Relaxed structures from a DFT study of Li on Zn's site next to Sn on Zn's site in ZnO (P63mc)

They can include metastable forms, forms that only their symmetry keeps from distorting, and reference structures, such as a clean host or a free molecule. Many lattices were held, and may come from another functional. Learned potentials proposed many of the starting structures, and made any amorphous part.

A supercell with the defect (1 Li, 70 O, 1 Sn and 68 Zn atoms, charge +1), relaxed in r2SCAN:
140
Lattice="0 11.2078 -5.2115 8.0885 -8.4059 -5.2115 -8.0885 -8.4059 -5.2115" pbc="T T T"
O -0.034 -3.705 -13.662
O 0.002 -9.35 -13.646
Zn -0.102 -7.49 -13.025
Zn -1.633 -4.662 -13.044
Zn 1.577 -4.572 -13.011
Zn -3.225 -1.884 -13.035
Zn 3.241 -1.865 -13.015
Zn -0.003 -1.845 -13.027
O -0.009 -7.488 -11.051
O -1.609 -4.672 -11.064
O -3.222 -1.885 -11.053
O -1.597 0.93 -11.053
O 1.632 0.934 -11.064
O 4.85 0.937 -11.057
O -0.001 -13.074 -11.042
O -1.618 -10.281 -11.044
O 1.615 -10.286 -11.039
O -3.237 -7.468 -11.045
O 1.63 -4.65 -11.039
O 0.009 -1.858 -11.046
O 3.244 -1.863 -11.04
Zn 1.607 -6.531 -10.492
Zn -4.861 -1.02 -10.497
Zn -3.164 1.916 -10.498
Zn 0.011 -14.966 -10.44
Zn -1.621 -12.156 -10.427
Zn 1.623 -12.166 -10.41
Zn -0.001 -9.351 -10.416
Zn -1.617 -6.531 -10.424
Zn -3.233 -3.766 -10.43
Zn -0.004 -3.727 -10.431
Zn 3.239 -3.715 -10.39
Zn -1.61 -0.939 -10.427
Zn 1.631 -0.926 -10.416
Zn 4.86 -0.922 -10.412
Li -6.569 1.928 -10.422
Zn 0.03 1.879 -10.444
Zn 3.246 1.873 -10.429
Zn 6.494 1.865 -10.443
O -4.84 0.926 -10.332
O 3.243 -9.326 -8.505
O 4.838 -6.551 -8.501
O 1.636 -6.547 -8.516
O -6.474 -3.781 -8.45
O -3.234 -3.778 -8.456
O 0 -3.747 -8.455
O 0.018 1.879 -8.466
O 3.228 1.876 -8.454
O 6.431 1.882 -8.456
O -1.592 4.704 -8.45
O 1.616 4.676 -8.461
O 4.836 4.672 -8.455
O -1.629 -12.137 -8.447
O 1.626 -12.143 -8.437
O -3.224 -9.334 -8.405
O 0.015 -9.342 -8.443
O -4.863 -6.559 -8.449
O -1.608 -6.548 -8.45
O 6.473 -3.75 -8.431
O 3.24 -3.727 -8.416
O -4.857 -1.048 -8.384
O -1.628 -0.938 -8.449
O 1.621 -0.935 -8.434
O 4.847 -0.932 -8.427
O -6.576 1.931 -8.35
O -3.14 1.929 -8.382
O -4.848 4.664 -8.433
Sn -4.876 0.948 -8.181
Zn -1.586 -10.282 -7.824
Zn 1.643 -10.271 -7.828
Zn 4.847 -10.268 -7.819
Zn 0.021 -7.47 -7.84
Zn 3.233 -7.477 -7.831
Zn -3.235 -7.439 -7.814
Zn -4.854 -4.701 -7.806
Zn -1.603 -4.689 -7.812
Zn 1.621 -4.687 -7.844
Zn 4.851 -4.694 -7.827
Zn -6.549 -1.959 -7.785
Zn -3.164 -1.958 -7.785
Zn 0.01 -1.888 -7.831
Zn 3.235 -1.863 -7.784
Zn 6.456 -1.883 -7.816
Zn -1.516 0.901 -7.784
Zn 1.628 0.939 -7.824
Zn 4.832 0.942 -7.815
Zn 0.006 3.742 -7.823
Zn 3.224 3.738 -7.825
Zn -3.2 3.85 -7.774
Zn 1.58 6.527 -7.817
Zn -1.603 6.574 -7.799
O -4.849 0.929 -6.087
O 0.002 -7.466 -5.861
O 3.229 -7.471 -5.863
O 6.459 -7.467 -5.854
O 1.61 -4.676 -5.859
O -0.003 -1.865 -5.858
O 1.611 0.945 -5.851
O -0.013 3.726 -5.85
O -6.471 -7.469 -5.816
O -3.223 -7.445 -5.835
O -4.843 -4.673 -5.834
O -1.613 -4.654 -5.842
O 4.848 -4.678 -5.844
O -3.222 -1.873 -5.831
O 3.234 -1.867 -5.781
O -1.616 0.921 -5.831
O -3.239 3.746 -5.817
O 3.231 3.733 -5.847
O -1.616 6.535 -5.825
O 1.6 6.513 -5.838
O 0.002 9.34 -5.813
Zn -4.849 -0.941 -5.262
Zn -3.235 1.869 -5.256
Zn -4.885 -6.556 -5.209
Zn 4.851 -6.55 -5.222
Zn -1.596 -6.513 -5.214
Zn 1.618 -6.54 -5.225
Zn 3.228 -3.769 -5.232
Zn -3.236 -3.748 -5.194
Zn 0.006 -3.726 -5.214
Zn -1.605 -0.944 -5.187
Zn 1.586 -0.91 -5.232
Zn 4.877 -0.92 -5.221
Zn 0.001 1.871 -5.199
Zn 3.227 1.869 -5.209
Zn 1.605 4.641 -5.212
Zn -1.607 4.677 -5.192
Zn -0.002 7.509 -5.215
O -3.235 -3.736 -3.223
O 0.006 -3.713 -3.242
O 3.227 -3.742 -3.203
O -1.616 -0.942 -3.227
O 1.603 -0.924 -3.232
O -0.006 1.85 -3.234
Zn 3.223 -1.856 -2.887
Zn -1.631 0.927 -2.617
Zn -0.009 3.703 -2.589
Zn -0.004 -1.858 -2.537
Zn 1.606 0.938 -2.539
